Relaxed structures from a DFT study of the (21-33) twin boundary in hcp Ti

They can include metastable forms and reference structures, such as a clean host or a free molecule. Learned potentials proposed many of the starting structures, and made any amorphous part.

One form of the boundary (Ti60), relaxed in r2SCAN:
60
Lattice="5.4893 0 0 0.785 7.7274 0 0 0 24.8207" pbc="T T T"
Ti 2.174 2.319 0.057
Ti 5.659 5.795 0.579
Ti 2.9 4.971 0.71
Ti 0.227 0.82 1.446
Ti 3.762 7.699 1.631
Ti 3.748 2.666 2.5
Ti 1.005 3.509 2.596
Ti 1.74 6.199 2.918
Ti 4.462 5.286 3.12
Ti 1.739 1.176 3.93
Ti 4.486 0.406 3.958
Ti 5.309 3.016 5.312
Ti 2.559 3.703 5.312
Ti 0.694 5.728 5.312
Ti 3.377 6.523 5.312
Ti 4.486 0.406 6.665
Ti 1.739 1.176 6.693
Ti 4.462 5.286 7.503
Ti 1.74 6.199 7.705
Ti 1.005 3.509 8.028
Ti 3.748 2.666 8.123
Ti 3.762 7.699 8.992
Ti 0.227 0.82 9.177
Ti 2.9 4.971 9.914
Ti 5.659 5.795 10.044
Ti 2.174 2.319 10.566
Ti 4.936 3.157 10.652
Ti 2.165 7.302 11.447
Ti 4.11 0.426 11.586
Ti 1.338 4.57 12.381
Ti 4.1 5.409 12.467
Ti 0.615 1.932 12.99
Ti 3.374 2.756 13.12
Ti 6.047 6.908 13.857
Ti 2.512 0.028 14.042
Ti 2.527 5.062 14.91
Ti 5.269 4.219 15.006
Ti 4.535 1.528 15.328
Ti 1.813 2.441 15.531
Ti 4.535 6.552 16.341
Ti 1.788 7.321 16.369
Ti 2.898 1.205 17.722
Ti 5.58 1.999 17.722
Ti 3.715 4.024 17.722
Ti 0.965 4.712 17.722
Ti 4.535 6.552 19.103
Ti 1.788 7.321 19.075
Ti 1.813 2.441 19.913
Ti 4.535 1.528 20.116
Ti 5.269 4.219 20.438
Ti 2.527 5.062 20.534
Ti 2.512 0.028 21.402
Ti 6.047 6.908 21.587
Ti 3.374 2.756 22.324
Ti 0.615 1.932 22.454
Ti 4.1 5.409 22.976
Ti 1.338 4.57 23.063
Ti 4.11 0.426 23.857
Ti 2.165 7.302 23.997
Ti 4.936 3.157 24.792

One form of the boundary (Ti68), relaxed in r2SCAN:
68
Lattice="5.4893 0 0 0.785 7.7274 0 0 0 28.0904" pbc="T T T"
Ti 2.975 3.902 0.073
Ti 5.704 3.116 0.178
Ti 3.707 6.557 0.797
Ti 0.957 5.737 0.93
Ti 3.742 1.589 1.668
Ti 0.995 0.734 1.83
Ti 4.516 4.277 2.508
Ti 1.758 3.45 2.573
Ti 5.279 6.994 3.25
Ti 2.532 6.139 3.412
Ti 5.317 1.991 4.15
Ti 2.567 1.17 4.283
Ti 0.57 4.611 4.903
Ti 3.299 3.825 5.007
Ti 1.423 7.41 5.687
Ti 4.175 6.55 5.871
Ti 4.154 1.526 6.723
Ti 1.405 2.381 6.831
Ti 2.136 5.073 7.176
Ti 4.837 4.134 7.439
Ti 2.147 0.048 8.169
Ti 5.677 7.012 8.199
Ti 0.229 1.888 9.563
Ti 2.97 2.558 9.563
Ti 1.122 4.613 9.563
Ti 3.794 5.426 9.563
Ti 5.677 7.012 10.926
Ti 2.147 0.048 10.956
Ti 4.837 4.134 11.687
Ti 2.136 5.073 11.949
Ti 1.405 2.381 12.295
Ti 4.154 1.526 12.403
Ti 4.175 6.55 13.255
Ti 1.423 7.41 13.439
Ti 3.299 3.825 14.118
Ti 0.57 4.611 14.223
Ti 2.567 1.17 14.842
Ti 5.317 1.991 14.976
Ti 2.532 6.139 15.713
Ti 5.279 6.994 15.875
Ti 1.758 3.45 16.553
Ti 4.516 4.277 16.618
Ti 0.995 0.734 17.295
Ti 3.742 1.589 17.458
Ti 0.957 5.737 18.195
Ti 3.707 6.557 18.329
Ti 5.704 3.116 18.948
Ti 2.975 3.902 19.052
Ti 4.851 0.317 19.732
Ti 2.099 1.177 19.916
Ti 2.12 6.202 20.768
Ti 4.869 5.346 20.876
Ti 4.139 2.655 21.221
Ti 1.438 3.593 21.484
Ti 0.597 0.715 22.245
Ti 4.127 7.679 22.215
Ti 2.481 2.301 23.608
Ti 5.152 3.114 23.608
Ti 3.304 5.169 23.608
Ti 6.045 5.839 23.608
Ti 0.597 0.715 24.972
Ti 4.127 7.679 25.002
Ti 1.438 3.593 25.732
Ti 4.139 2.655 25.995
Ti 4.869 5.346 26.34
Ti 2.12 6.202 26.448
Ti 2.099 1.177 27.3
Ti 4.851 0.317 27.484

One form of the boundary (Ti60), relaxed in r2SCAN:
60
Lattice="5.4893 0 0 0.785 7.7274 0 0 0 24.5608" pbc="T T T"
Ti 2.454 2.155 0.108
Ti 5.879 5.687 0.608
Ti 3.123 4.809 0.701
Ti 0.389 0.706 1.466
Ti 3.923 7.584 1.697
Ti 4.041 2.729 2.503
Ti 1.298 3.272 2.602
Ti 2.018 5.914 2.965
Ti 4.752 5.267 3.148
Ti 5.464 0.294 4.124
Ti 2.7 1.289 4.102
Ti 5.396 2.923 5.112
Ti 3.294 6.697 5.157
Ti 2.796 3.844 5.266
Ti 0.728 5.564 5.397
Ti 4.289 0.573 6.518
Ti 1.507 1.167 6.561
Ti 4.191 5.466 7.366
Ti 1.522 6.366 7.676
Ti 3.466 2.772 7.988
Ti 0.749 3.66 7.957
Ti 2.756 0.101 8.922
Ti 5.482 0.985 9.066
Ti 2.662 5.084 9.831
Ti 5.433 5.918 9.938
Ti 1.942 2.455 10.446
Ti 4.694 3.249 10.552
Ti 1.915 7.45 11.345
Ti 3.872 0.541 11.529
Ti 1.054 4.696 12.266
Ti 3.82 5.573 12.388
Ti 0.395 2.04 12.888
Ti 3.151 2.918 12.982
Ti 5.885 7.021 13.747
Ti 2.351 0.144 13.977
Ti 2.233 4.999 14.783
Ti 4.977 4.456 14.883
Ti 4.256 1.814 15.246
Ti 1.522 2.46 15.428
Ti 3.574 6.439 16.383
Ti 0.81 7.434 16.404
Ti 2.98 1.03 17.437
Ti 0.879 4.804 17.392
Ti 3.478 3.884 17.547
Ti 5.546 2.163 17.677
Ti 4.767 6.561 18.842
Ti 1.985 7.155 18.798
Ti 2.083 2.261 19.647
Ti 4.752 1.362 19.956
Ti 5.525 4.067 20.238
Ti 2.808 4.955 20.269
Ti 3.518 7.626 21.203
Ti 0.793 6.743 21.347
Ti 3.612 2.643 22.111
Ti 0.841 1.809 22.218
Ti 4.333 5.273 22.726
Ti 1.58 4.479 22.832
Ti 4.359 0.277 23.625
Ti 2.403 7.186 23.809
Ti 5.22 3.031 24.547

The cleaved cell (Ti60), relaxed in r2SCAN:
60
Lattice="5.4893 0 0 0.785 7.7274 0 0 0 37.5608" pbc="T T F"
Ti 4.484 5.376 6.99
Ti 1.732 6.277 7.104
Ti 3.748 2.646 7.587
Ti 0.997 3.536 7.79
Ti 3.847 7.641 8.493
Ti 0.303 0.847 8.632
Ti 3.024 4.939 9.22
Ti 5.788 5.839 9.442
Ti 2.283 2.278 10.01
Ti 5.01 3.099 10.069
Ti 2.281 7.306 10.861
Ti 4.229 0.403 11.039
Ti 1.42 4.545 11.729
Ti 4.173 5.367 11.859
Ti 0.706 1.935 12.456
Ti 3.462 2.73 12.558
Ti 6.135 6.839 13.262
Ti 2.592 0 13.478
Ti 2.627 5.013 14.285
Ti 5.365 4.153 14.386
Ti 4.644 1.463 14.721
Ti 1.948 2.423 15.018
Ti 4.642 6.488 15.743
Ti 1.886 7.217 15.779
Ti 2.949 1.095 17.129
Ti 5.607 1.931 17.115
Ti 3.77 3.994 17.113
Ti 1.04 4.662 17.159
Ti 4.534 6.481 18.525
Ti 1.782 7.275 18.49
Ti 1.87 2.434 19.224
Ti 4.565 1.477 19.525
Ti 5.286 4.154 19.872
Ti 2.539 5.013 19.972
Ti 2.504 0.002 20.794
Ti 6.05 6.86 20.988
Ti 3.388 2.732 21.698
Ti 0.635 1.953 21.783
Ti 4.127 5.391 22.4
Ti 1.379 4.566 22.551
Ti 4.148 0.417 23.245
Ti 2.193 7.3 23.4
Ti 4.931 3.118 24.123
Ti 2.184 2.266 24.23
Ti 5.694 5.842 24.858
Ti 2.949 4.989 25.009
Ti 0.193 0.783 25.703
Ti 3.727 7.709 25.837
Ti 1.02 3.499 26.521
Ti 3.767 2.698 26.686
Ti 1.813 6.224 27.385
Ti 4.581 5.389 27.469
Ti 1.798 1.231 28.14
Ti 4.538 0.338 28.32
Ti 2.589 3.984 28.898
Ti 5.337 3.031 29.054
Ti 3.293 6.655 29.695
Ti 6.05 5.761 29.89
Ti 3.224 1.67 30.444
Ti 0.48 0.748 30.571

The cleaved cell (Ti60, net moment 6.4 μB), relaxed in r2SCAN:
60
Lattice="5.4893 0 0 0.785 7.7274 0 0 0 37.5608" pbc="T T F"
Ti 4.246 0.499 7.031
Ti 1.507 1.421 7.155
Ti 4.328 5.528 7.735
Ti 1.577 6.416 7.917
Ti 3.616 2.8 8.515
Ti 0.878 3.75 8.693
Ti 2.818 0.117 9.298
Ti 5.564 0.99 9.453
Ti 2.854 5.157 10.158
Ti 5.58 5.995 10.225
Ti 2.044 2.465 10.906
Ti 4.786 3.244 11.035
Ti 2.001 7.487 11.773
Ti 3.968 0.544 11.926
Ti 1.164 4.737 12.596
Ti 3.935 5.623 12.793
Ti 0.492 2.088 13.35
Ti 3.249 2.953 13.415
Ti 6.015 7.061 14.208
Ti 2.457 0.208 14.339
Ti 2.331 4.996 15.112
Ti 5.064 4.479 15.311
Ti 4.324 1.856 15.698
Ti 1.616 2.452 15.897
Ti 3.662 6.528 16.701
Ti 0.897 7.561 16.868
Ti 1.072 4.943 17.74
Ti 3.117 1.025 17.924
Ti 3.49 3.901 17.957
Ti 5.64 2.396 18.131
Ti 4.719 6.33 19.232
Ti 2.001 7.185 19.235
Ti 2.102 2.268 20.075
Ti 4.731 1.309 20.336
Ti 5.415 4 20.735
Ti 2.699 4.937 20.729
Ti 3.478 7.576 21.579
Ti 0.725 6.701 21.769
Ti 3.57 2.579 22.507
Ti 0.804 1.766 22.62
Ti 4.287 5.251 23.198
Ti 1.525 4.414 23.318
Ti 4.307 0.262 24.031
Ti 2.348 7.127 24.191
Ti 5.099 2.973 24.925
Ti 2.349 2.135 25.039
Ti 5.84 5.656 25.652
Ti 3.087 4.829 25.793
Ti 0.394 0.638 26.476
Ti 3.935 7.568 26.639
Ti 1.192 3.353 27.398
Ti 3.958 2.533 27.494
Ti 1.971 6.093 28.096
Ti 4.704 5.197 28.281
Ti 1.964 1.111 28.875
Ti 4.722 0.164 29.017
Ti 2.668 3.796 29.698
Ti 5.424 2.903 29.897
Ti 3.401 6.531 30.408
Ti 0.656 5.626 30.53

One form of the boundary (Ti60, net moment 2.7 μB), relaxed in r2SCAN:
60
Lattice="5.4893 0 0 0.785 7.7274 0 0 0 24.5555" pbc="T T T"
Ti 2.35 2.079 0.148
Ti 5.789 5.601 0.63
Ti 3.018 4.731 0.696
Ti 0.252 0.629 1.529
Ti 3.818 7.467 1.626
Ti 3.944 2.713 2.434
Ti 1.215 3.213 2.663
Ti 1.958 5.839 2.997
Ti 4.664 5.262 3.186
Ti 2.613 1.141 3.983
Ti 5.382 0.103 4.185
Ti 5.167 2.714 5.058
Ti 2.789 3.813 5.231
Ti 3.148 6.664 5.235
Ti 0.602 5.246 5.447
Ti 4.294 0.47 6.539
Ti 1.584 1.413 6.526
Ti 4.183 5.435 7.409
Ti 1.589 6.424 7.641
Ti 3.667 2.782 7.96
Ti 0.967 3.747 8.051
Ti 2.841 0.174 8.886
Ti 0.109 1.031 9.056
Ti 2.745 5.172 9.854
Ti 5.516 6.002 9.919
Ti 2.054 2.476 10.471
Ti 4.815 3.311 10.551
Ti 2.025 7.501 11.34
Ti 3.993 0.588 11.514
Ti 1.138 4.767 12.232
Ti 3.925 5.648 12.425
Ti 0.486 2.126 12.907
Ti 3.256 2.997 12.974
Ti 6.023 7.098 13.807
Ti 2.457 0.26 13.904
Ti 2.33 5.015 14.712
Ti 5.06 4.515 14.94
Ti 4.316 1.888 15.275
Ti 1.61 2.465 15.463
Ti 3.661 6.586 16.261
Ti 0.892 7.624 16.462
Ti 1.107 5.014 17.336
Ti 3.127 1.064 17.513
Ti 3.486 3.915 17.508
Ti 5.673 2.482 17.725
Ti 4.691 6.314 18.804
Ti 1.98 7.258 18.817
Ti 2.091 2.292 19.687
Ti 4.685 1.304 19.919
Ti 2.608 4.945 20.237
Ti 5.307 3.981 20.329
Ti 3.434 7.553 21.164
Ti 6.165 6.696 21.334
Ti 3.529 2.555 22.132
Ti 0.759 1.725 22.197
Ti 4.22 5.252 22.749
Ti 1.459 4.417 22.829
Ti 4.249 0.227 23.618
Ti 2.282 7.14 23.792
Ti 5.137 2.96 24.51

One form of the boundary (Ti60, net moment 0.1 μB), relaxed in r2SCAN:
60
Lattice="5.4893 0 0 0.785 7.7274 0 0 0 24.8219" pbc="T T T"
Ti 2.177 2.318 0.059
Ti 5.66 5.791 0.594
Ti 2.899 4.969 0.714
Ti 0.228 0.829 1.449
Ti 3.77 7.705 1.636
Ti 3.743 2.682 2.504
Ti 1.009 3.52 2.582
Ti 1.74 6.211 2.913
Ti 4.453 5.279 3.148
Ti 1.734 1.189 3.929
Ti 4.486 0.43 3.959
Ti 5.277 3.041 5.316
Ti 2.558 3.7 5.316
Ti 0.71 5.768 5.316
Ti 3.39 6.552 5.316
Ti 4.486 0.43 6.673
Ti 1.734 1.189 6.702
Ti 4.453 5.279 7.483
Ti 1.74 6.211 7.718
Ti 1.009 3.52 8.05
Ti 3.743 2.682 8.128
Ti 3.77 7.705 8.995
Ti 0.228 0.829 9.183
Ti 2.899 4.969 9.917
Ti 5.66 5.791 10.038
Ti 2.177 2.318 10.572
Ti 4.936 3.153 10.664
Ti 2.163 7.302 11.443
Ti 4.111 0.426 11.6
Ti 1.338 4.574 12.378
Ti 4.097 5.41 12.47
Ti 0.615 1.936 13.005
Ti 3.376 2.758 13.125
Ti 6.047 6.898 13.86
Ti 2.505 0.022 14.047
Ti 2.531 5.045 14.915
Ti 5.265 4.207 14.993
Ti 4.535 1.516 15.324
Ti 1.821 2.449 15.559
Ti 4.541 6.538 16.34
Ti 1.789 7.297 16.37
Ti 2.884 1.176 17.727
Ti 5.564 1.959 17.727
Ti 3.717 4.028 17.727
Ti 0.997 4.686 17.727
Ti 4.541 6.538 19.113
Ti 1.789 7.297 19.084
Ti 1.821 2.449 19.894
Ti 4.535 1.516 20.129
Ti 5.265 4.207 20.461
Ti 2.531 5.045 20.539
Ti 2.505 0.022 21.406
Ti 6.047 6.898 21.594
Ti 3.376 2.758 22.328
Ti 0.615 1.936 22.449
Ti 4.097 5.41 22.983
Ti 1.338 4.574 23.075
Ti 4.111 0.426 23.854
Ti 2.163 7.302 24.011
Ti 4.936 3.153 24.789

One form of the boundary (Ti68, net moment 0.4 μB), relaxed in r2SCAN:
68
Lattice="5.4893 0 0 0.785 7.7274 0 0 0 28.0711" pbc="T T T"
Ti 2.977 3.901 0.075
Ti 5.706 3.125 0.17
Ti 3.708 6.554 0.802
Ti 0.961 5.737 0.937
Ti 3.747 1.594 1.664
Ti 1.001 0.733 1.839
Ti 4.515 4.282 2.508
Ti 1.76 3.446 2.575
Ti 5.274 6.994 3.245
Ti 2.527 6.133 3.419
Ti 5.314 1.991 4.147
Ti 2.567 1.173 4.282
Ti 0.569 4.603 4.914
Ti 3.297 3.826 5.009
Ti 1.426 7.423 5.682
Ti 4.187 6.552 5.872
Ti 4.148 1.535 6.723
Ti 1.402 2.397 6.825
Ti 2.126 5.09 7.161
Ti 4.814 4.118 7.47
Ti 2.132 0.058 8.157
Ti 5.673 7.03 8.192
Ti 5.676 1.899 9.56
Ti 2.949 2.547 9.56
Ti 1.129 4.639 9.56
Ti 3.786 5.461 9.56
Ti 5.673 7.03 10.927
Ti 2.132 0.058 10.962
Ti 4.814 4.118 11.649
Ti 2.126 5.09 11.958
Ti 1.402 2.397 12.294
Ti 4.148 1.535 12.396
Ti 4.187 6.552 13.247
Ti 1.426 7.423 13.437
Ti 3.297 3.826 14.11
Ti 0.569 4.603 14.205
Ti 2.567 1.173 14.837
Ti 5.314 1.991 14.972
Ti 2.527 6.133 15.7
Ti 5.274 6.994 15.874
Ti 1.76 3.446 16.544
Ti 4.515 4.282 16.611
Ti 1.001 0.733 17.28
Ti 3.747 1.594 17.455
Ti 0.961 5.737 18.182
Ti 3.708 6.554 18.317
Ti 5.706 3.125 18.949
Ti 2.977 3.901 19.044
Ti 4.848 0.305 19.718
Ti 2.088 1.176 19.908
Ti 2.127 6.192 20.759
Ti 4.873 5.33 20.86
Ti 4.149 2.637 21.196
Ti 1.46 3.61 21.505
Ti 0.601 0.697 22.227
Ti 4.142 7.67 22.193
Ti 2.489 2.267 23.595
Ti 5.145 3.088 23.595
Ti 3.325 5.181 23.595
Ti 0.598 5.828 23.595
Ti 0.601 0.697 24.963
Ti 4.142 7.67 24.998
Ti 1.46 3.61 25.685
Ti 4.149 2.637 25.994
Ti 4.873 5.33 26.33
Ti 2.127 6.192 26.432
Ti 2.088 1.176 27.283
Ti 4.848 0.305 27.472

The cleaved cell (Ti60, net moment 3 μB), relaxed in r2SCAN:
60
Lattice="5.4893 0 0 0.785 7.7274 0 0 0 37.5555" pbc="T T F"
Ti 0.311 0.861 7.043
Ti 3.056 1.778 7.166
Ti 5.874 5.873 7.715
Ti 3.117 6.769 7.912
Ti 5.164 3.141 8.553
Ti 2.414 4.094 8.694
Ti 4.365 0.445 9.29
Ti 1.626 1.343 9.473
Ti 4.402 5.499 10.134
Ti 1.639 6.331 10.225
Ti 3.595 2.818 10.917
Ti 0.852 3.623 11.086
Ti 2.765 0.098 11.775
Ti 5.506 0.902 11.899
Ti 2.781 5.106 12.624
Ti 5.522 5.963 12.724
Ti 2.014 2.382 13.37
Ti 4.758 3.214 13.48
Ti 2.01 7.429 14.221
Ti 3.974 0.507 14.376
Ti 1.153 4.69 15.039
Ti 3.924 5.558 15.251
Ti 0.467 2.061 15.813
Ti 3.223 2.901 15.866
Ti 5.99 7.006 16.669
Ti 2.424 0.166 16.786
Ti 2.31 4.942 17.563
Ti 5.044 4.419 17.787
Ti 4.305 1.795 18.145
Ti 1.598 2.396 18.36
Ti 3.645 6.487 19.142
Ti 0.882 7.511 19.321
Ti 1.066 4.896 20.203
Ti 3.102 0.975 20.379
Ti 3.472 3.855 20.4
Ti 5.616 2.354 20.584
Ti 4.705 6.28 21.673
Ti 1.984 7.139 21.687
Ti 2.087 2.225 22.523
Ti 4.718 1.268 22.794
Ti 5.396 3.958 23.201
Ti 2.685 4.888 23.18
Ti 3.472 7.538 24.017
Ti 0.713 6.639 24.227
Ti 3.549 2.552 24.96
Ti 0.784 1.723 25.066
Ti 4.227 5.2 25.643
Ti 1.468 4.372 25.757
Ti 4.295 0.214 26.456
Ti 2.341 7.127 26.641
Ti 5.091 2.914 27.429
Ti 2.362 2.108 27.504
Ti 5.862 5.655 28.063
Ti 3.098 4.76 28.279
Ti 0.379 0.673 28.868
Ti 3.922 7.464 29.01
Ti 1.073 3.361 29.716
Ti 3.826 2.471 29.918
Ti 1.807 6.107 30.393
Ti 4.556 5.204 30.513

The cleaved cell (Ti60, net moment 6.1 μB), relaxed in r2SCAN:
60
Lattice="5.4893 0 0 0.785 7.7274 0 0 0 37.5555" pbc="T T F"
Ti 5.093 3.339 7.013
Ti 2.343 4.259 7.123
Ti 4.368 0.588 7.676
Ti 1.611 1.484 7.874
Ti 4.453 5.595 8.572
Ti 1.705 6.536 8.723
Ti 3.65 2.915 9.233
Ti 0.927 3.795 9.445
Ti 2.903 0.252 10.105
Ti 0.128 1.057 10.18
Ti 2.874 5.261 10.983
Ti 5.61 6.077 11.106
Ti 2.051 2.535 11.726
Ti 4.795 3.327 11.825
Ti 2.078 7.574 12.564
Ti 4.04 0.656 12.721
Ti 1.224 4.806 13.398
Ti 3.993 5.703 13.618
Ti 0.539 2.188 14.162
Ti 3.298 3.034 14.214
Ti 6.077 7.152 15.003
Ti 2.512 0.299 15.132
Ti 2.374 5.068 15.919
Ti 5.11 4.563 16.143
Ti 4.369 1.94 16.504
Ti 1.667 2.519 16.709
Ti 3.709 6.619 17.485
Ti 0.944 7.65 17.67
Ti 1.135 5.037 18.559
Ti 3.174 1.1 18.725
Ti 3.531 3.975 18.746
Ti 5.69 2.5 18.937
Ti 4.748 6.39 20.03
Ti 2.032 7.28 20.043
Ti 2.146 2.349 20.868
Ti 4.759 1.377 21.131
Ti 5.424 4.068 21.539
Ti 2.712 5.01 21.518
Ti 3.504 7.642 22.38
Ti 0.75 6.77 22.58
Ti 3.596 2.643 23.308
Ti 0.829 1.831 23.404
Ti 4.306 5.326 23.989
Ti 1.545 4.468 24.113
Ti 4.322 0.341 24.839
Ti 2.363 7.215 24.998
Ti 5.098 3.009 25.723
Ti 2.347 2.2 25.828
Ti 5.896 5.724 26.423
Ti 3.151 4.909 26.59
Ti 0.422 0.715 27.36
Ti 3.979 7.628 27.449
Ti 1.212 3.44 28.118
Ti 3.939 2.564 28.316
Ti 1.994 6.198 28.831
Ti 4.744 5.247 28.977
Ti 1.904 1.137 29.68
Ti 4.665 0.241 29.872
Ti 2.631 3.917 30.423
Ti 5.379 2.99 30.542
